Relaxed crystal structures

Mg5Si (R-3m), relaxed in r2SCAN:
{"group": "R-3m", "cell": {"a": 3.154, "c": 43.986}, "sites": [["Mg", "3a", 0, 0, 0], ["Mg", "6c", 0, 0, 0.118], ["Mg", "6c", 0, 0, 0.3927], ["Si", "3b", 0, 0, 0.5]]}

Mg5Si (P4/nmm), relaxed in r2SCAN:
{"group": "P4/nmm", "origin": 1, "cell": {"a": 4.469, "c": 26.456}, "sites": [["Mg", "2a", 0, 0, 0], ["Si", "2c", 0, 0.5, 0.06], ["Mg", "4f", 0, 0, 0.1196], ["Si", "2c", 0.5, 0, 0.1799], ["Mg", "4f", 0, 0, 0.241], ["Mg", "2c", 0, 0.5, 0.3272], ["Mg", "2c", 0.5, 0, 0.3302], ["Mg", "4f", 0, 0, 0.4145], ["Mg", "2c", 0, 0.5, 0.5007]]}

Mg5Si (P-62m), relaxed in r2SCAN:
{"group": "P-62m", "cell": {"a": 5.332, "c": 5.038}, "sites": [["Si", "1a", 0, 0, 0], ["Mg", "2c", "1/3", "2/3", 0], ["Mg", "3g", 0.3222, 0, 0.5]]}

Mg5Si (P21/m), relaxed in r2SCAN:
{"group": "P2_1/m", "cell": {"a": 9.947, "b": 4.067, "c": 7.001, "beta": 107.8}, "sites": [["Si", "2e", 0.7952, 0.25, 0.8322], ["Mg", "2e", 0.9756, 0.75, 0.8291], ["Mg", "2e", 0.7686, 0.75, 0.0996], ["Mg", "2e", 0.6424, 0.75, 0.5943], ["Mg", "2e", 0.5242, 0.25, 0.8478], ["Mg", "2e", 0.8655, 0.25, 0.4803]]}

Mg5Si (P4/nmm), relaxed in r2SCAN:
{"group": "P4/nmm", "origin": 1, "cell": {"a": 4.475, "c": 79.114}, "sites": [["Mg", "2a", 0, 0, 0], ["Si", "2c", 0, 0.5, 0.02], ["Mg", "4f", 0, 0, 0.0401], ["Si", "2c", 0.5, 0, 0.0601], ["Mg", "4f", 0, 0, 0.0801], ["Si", "2c", 0, 0.5, 0.1002], ["Mg", "4f", 0, 0, 0.1202], ["Si", "2c", 0.5, 0, 0.1403], ["Mg", "4f", 0, 0, 0.1603], ["Si", "2c", 0, 0.5, 0.1804], ["Mg", "4f", 0, 0, 0.2003], ["Si", "2c", 0.5, 0, 0.2205], ["Mg", "4f", 0, 0, 0.241], ["Mg", "2c", 0, 0.5, 0.2698], ["Mg", "2c", 0.5, 0, 0.2707], ["Mg", "4f", 0, 0, 0.2991], ["Mg", "2c", 0, 0.5, 0.328], ["Mg", "2c", 0.5, 0, 0.3277], ["Mg", "4f", 0, 0, 0.3565], ["Mg", "2c", 0, 0.5, 0.3852], ["Mg", "2c", 0.5, 0, 0.3852], ["Mg", "4f", 0, 0, 0.4139], ["Mg", "2c", 0, 0.5, 0.4426], ["Mg", "2c", 0.5, 0, 0.4426], ["Mg", "4f", 0, 0, 0.4713], ["Mg", "2c", 0, 0.5, 0.5]]}

Mg5Si (P21/m), relaxed in r2SCAN:
{"group": "P2_1/m", "cell": {"a": 6.32, "b": 4.527, "c": 18.67, "beta": 93.72}, "sites": [["Mg", "2e", 0.0142, 0.25, 0.0587], ["Mg", "2e", 0.5108, 0.25, 0.0595], ["Si", "2e", 0.2628, 0.75, 0.0617], ["Mg", "2e", 0.0267, 0.75, 0.1793], ["Mg", "2e", 0.5217, 0.75, 0.1865], ["Si", "2e", 0.7845, 0.25, 0.1775], ["Mg", "2e", 0.0849, 0.25, 0.2893], ["Mg", "2e", 0.582, 0.25, 0.2985], ["Mg", "2e", 0.342, 0.75, 0.363], ["Mg", "2e", 0.8458, 0.75, 0.3774], ["Mg", "2e", 0.1156, 0.25, 0.4548], ["Mg", "2e", 0.6177, 0.25, 0.463]]}

Mg5Si (P-3m1), relaxed in r2SCAN:
{"group": "P-3m1", "cell": {"a": 9.101, "c": 22.578}, "sites": [["Si", "1a", 0, 0, 0], ["Si", "3e", 0.5, 0, 0], ["Mg", "6i", 0.1659, 0.8341, 0.0405], ["Mg", "2d", "2/3", "1/3", 0.0398], ["Mg", "2c", 0, 0, 0.1223], ["Mg", "6i", 0.5002, 0.4998, 0.1207], ["Si", "6i", 0.1663, 0.8337, 0.1636], ["Si", "2d", "2/3", "1/3", 0.1599], ["Mg", "6i", 0.8282, 0.1718, 0.1982], ["Mg", "2d", "1/3", "2/3", 0.2019], ["Mg", "6i", 0.1167, 0.8833, 0.2879], ["Mg", "6i", 0.4459, 0.5541, 0.3208], ["Mg", "6i", 0.7809, 0.2191, 0.3316], ["Mg", "6i", 0.2198, 0.7802, 0.4328], ["Mg", "6i", 0.556, 0.444, 0.4447], ["Mg", "6i", 0.8893, 0.1107, 0.4436]]}

Mg5Si (Cmcm), relaxed in r2SCAN:
{"group": "Cmcm", "cell": {"a": 4.466, "b": 79.454, "c": 4.469}, "sites": [["Mg", "4c", 0, 0.0143, 0.25], ["Mg", "4c", 0, 0.0716, 0.25], ["Mg", "4c", 0, 0.1297, 0.25], ["Mg", "4c", 0, 0.1702, 0.25], ["Mg", "4c", 0, 0.2101, 0.25], ["Mg", "4c", 0, 0.25, 0.25], ["Mg", "4c", 0, 0.2899, 0.25], ["Mg", "4c", 0, 0.3298, 0.25], ["Mg", "4c", 0, 0.3703, 0.25], ["Mg", "4c", 0, 0.4283, 0.25], ["Mg", "4c", 0, 0.4857, 0.25], ["Mg", "4c", 0, 0.5431, 0.25], ["Mg", "4c", 0, 0.6, 0.25], ["Mg", "4c", 0, 0.8991, 0.25], ["Mg", "4c", 0, 0.9572, 0.25], ["Si", "4c", 0, 0.6501, 0.25], ["Si", "4c", 0, 0.73, 0.25], ["Si", "4c", 0, 0.8099, 0.25]]}
